Relaxed structures: R-3m Ti8C5(01-12) on Im-3m W(100)

1 cell of Ti8C5(01-12) on 4 of W(100), with [2-1-10] along [001]; the film is strained by +4.0% and +3.3% in the plane and −2.9% along its normal. The learned potential PET-MAD placed the film on the substrate, for up to three pairs of terminations. DFT then relaxed up to 6 Å on each side of the interface, with the rest of the substrate held and the rest of the film rigid, and the same atoms of each slab alone.

The interface (15 C, 24 Ti and 32 W atoms), relaxed in r2SCAN+rVV10:
71
Lattice="6.3177 0 0 0 6.3177 0 0 0 38.4" pbc="T T F"
W 1.586 1.579 7.63
W 4.745 1.579 7.63
W 1.586 4.738 7.63
W 4.745 4.738 7.63
W 0.002 0.001 9.025
W 3.161 0.001 9.025
W 0.002 3.159 9.025
W 3.161 3.159 9.025
W 1.58 1.579 10.675
W 4.739 1.579 10.675
W 1.58 4.738 10.675
W 4.739 4.738 10.675
W 0 0 12.219
W 3.159 0 12.219
W 0 3.159 12.219
W 3.159 3.159 12.219
W 1.579 1.578 13.819
W 4.738 1.577 13.816
W 1.579 4.741 13.82
W 4.738 4.74 13.821
W 0 0 15.383
W 3.158 0 15.383
W 0 3.159 15.364
W 3.158 3.159 15.364
W 1.579 1.548 16.987
W 4.737 1.545 16.98
W 1.579 4.771 16.994
W 4.737 4.773 16.99
W 3.163 3.154 18.397
W 6.311 3.154 18.397
W 3.16 0.004 18.596
W 6.314 0.004 18.596
Ti 4.737 1.651 20.209
Ti 1.578 1.697 20.316
Ti 4.737 4.645 20.318
Ti 1.578 4.665 20.264
C 3.171 3.16 20.442
C 6.303 3.16 20.442
C 1.578 1.614 22.411
Ti 0.075 3.277 22.421
Ti 3.081 3.277 22.421
C 1.578 4.796 22.439
C 4.737 4.811 22.403
Ti 0.068 6.303 22.424
Ti 3.087 6.302 22.424
C 3.159 0.07 24.512
C 6.315 0.073 24.512
Ti 1.579 1.508 24.507
Ti 4.735 1.515 24.522
Ti 1.577 4.95 24.524
Ti 4.738 4.958 24.512
Ti 3.229 0.154 26.61
Ti 6.249 0.176 26.611
C 1.576 1.666 26.617
C 4.733 1.674 26.602
Ti 3.226 3.185 26.6
Ti 6.241 3.19 26.601
C 4.738 4.835 26.611
Ti 1.574 4.721 28.612
Ti 1.575 1.822 28.684
Ti 4.734 1.83 28.686
C 3.154 3.274 28.68
C 6.315 3.273 28.682
Ti 4.736 4.722 28.678
Ti 0.085 0.035 30.618
Ti 3.064 0.033 30.615
Ti 0.086 3.375 30.715
Ti 3.066 3.376 30.713
C 1.579 1.665 30.834
C 1.574 4.873 30.759
C 4.733 4.892 30.836

The strained slab of R-3m Ti8C5(01-12) alone (15 C and 24 Ti atoms), relaxed in r2SCAN+rVV10:
39
Lattice="6.3177 0 0 0 6.3177 0 0 0 24" pbc="T T F"
C 3.174 3.166 6.702
C 6.293 3.166 6.702
Ti 1.575 4.588 6.822
Ti 1.575 1.751 6.854
Ti 4.734 1.802 6.87
Ti 4.734 4.612 6.86
C 1.575 1.626 8.841
C 4.734 4.757 8.844
Ti 0.077 6.27 8.849
Ti 3.073 6.27 8.849
Ti 0.069 3.259 8.891
Ti 3.081 3.258 8.891
C 1.575 4.77 8.873
C 3.155 0.063 10.947
C 6.313 0.066 10.947
Ti 1.576 1.487 10.944
Ti 4.732 1.515 10.948
Ti 1.574 4.929 10.949
Ti 4.735 4.954 10.945
Ti 3.227 0.15 13.039
Ti 6.246 0.172 13.04
C 1.573 1.662 13.046
C 4.73 1.67 13.031
Ti 3.223 3.181 13.028
Ti 6.238 3.186 13.03
C 4.735 4.831 13.04
Ti 1.571 4.717 15.04
Ti 1.573 1.818 15.112
Ti 4.731 1.826 15.114
C 3.152 3.27 15.109
C 6.312 3.269 15.11
Ti 4.733 4.718 15.106
Ti 0.082 0.032 17.047
Ti 3.062 0.029 17.044
Ti 0.084 3.371 17.143
Ti 3.063 3.372 17.142
C 1.572 4.869 17.188
C 1.576 1.661 17.263
C 4.73 4.888 17.265

The interface (15 C, 24 Ti and 32 W atoms), relaxed in r2SCAN+rVV10:
71
Lattice="6.3177 0 0 0 6.3177 0 0 0 38.4" pbc="T T F"
W 1.586 1.579 7.567
W 4.745 1.579 7.567
W 1.586 4.738 7.567
W 4.745 4.738 7.567
W 0.002 0.001 8.962
W 3.161 0.001 8.962
W 0.002 3.159 8.962
W 3.161 3.159 8.962
W 1.58 1.579 10.613
W 4.739 1.579 10.613
W 1.58 4.738 10.613
W 4.739 4.738 10.613
W 0 0 12.156
W 3.159 0 12.156
W 0 3.159 12.156
W 3.159 3.159 12.156
W 1.579 1.581 13.754
W 4.738 1.581 13.754
W 1.579 4.739 13.751
W 4.739 4.739 13.751
W 0 0.001 15.31
W 3.159 0.005 15.31
W 0 3.158 15.316
W 3.159 3.162 15.311
W 1.565 1.595 16.926
W 4.752 1.595 16.926
W 1.564 4.727 16.914
W 4.753 4.727 16.914
W 3.158 3.168 18.389
W -0.001 6.313 18.393
W 3.158 6.315 18.367
W -0.001 3.163 18.501
Ti 1.624 1.544 20.319
Ti 4.692 1.544 20.319
Ti 1.623 4.788 20.258
Ti 4.693 4.788 20.258
C 3.158 0.004 20.442
C 3.158 3.197 20.413
C 6.317 6.299 20.423
Ti 3.158 0.174 22.431
Ti 6.317 0.199 22.449
Ti 3.158 3.064 22.441
Ti 6.317 3.103 22.43
C 1.575 1.633 22.461
C 4.741 1.633 22.462
Ti 1.502 1.73 24.531
Ti 4.813 1.73 24.531
C 6.317 3.238 24.543
C 6.317 0.079 24.557
C 3.158 3.239 24.555
Ti 1.504 4.742 24.559
Ti 4.812 4.742 24.559
Ti 3.157 3.413 26.648
C 1.578 4.838 26.642
C 4.738 4.836 26.642
Ti 0 6.266 26.643
Ti 3.158 6.287 26.634
Ti -0.001 3.393 26.661
C 0 0.143 28.733
C 3.158 0.131 28.716
Ti 1.645 1.636 28.66
Ti 4.67 1.638 28.66
C 3.157 3.256 28.733
Ti 1.649 4.931 28.726
Ti 4.666 4.931 28.726
Ti 6.317 3.109 30.587
Ti 0 0.277 30.704
Ti 3.157 3.142 30.703
Ti 3.159 0.295 30.755
C 1.573 1.717 30.874
C 4.74 1.715 30.873

The strained slab of R-3m Ti8C5(01-12) alone (15 C and 24 Ti atoms), relaxed in r2SCAN+rVV10:
39
Lattice="6.3177 0 0 0 6.3177 0 0 0 24" pbc="T T F"
C 3.156 3.243 6.715
C 6.315 6.29 6.719
C 3.156 0.036 6.765
Ti 1.662 1.539 6.833
Ti 4.65 1.54 6.833
Ti 1.676 4.875 6.885
Ti 4.636 4.875 6.885
Ti 3.156 0.18 8.915
Ti 6.315 0.173 8.86
C 1.577 1.626 8.867
C 4.735 1.626 8.867
Ti 3.156 3.076 8.857
Ti 6.315 3.057 8.862
C 6.315 0.073 10.944
C 3.156 3.23 10.942
Ti 1.502 1.722 10.959
Ti 4.81 1.722 10.959
C 6.315 3.232 10.957
Ti 1.495 4.738 10.952
Ti 4.817 4.738 10.952
Ti 3.155 3.413 13.043
C 1.576 4.838 13.037
C 4.736 4.837 13.036
Ti 3.156 6.287 13.028
Ti 6.316 6.266 13.037
Ti 6.315 3.393 13.056
C 3.156 0.131 15.11
C 6.315 0.143 15.128
Ti 1.643 1.636 15.054
Ti 4.668 1.638 15.055
C 3.155 3.256 15.127
Ti 1.647 4.931 15.121
Ti 4.664 4.931 15.121
Ti 6.315 3.109 16.981
Ti 3.157 0.295 17.149
Ti 6.316 0.277 17.098
Ti 3.155 3.142 17.097
C 1.572 1.717 17.268
C 4.738 1.715 17.267
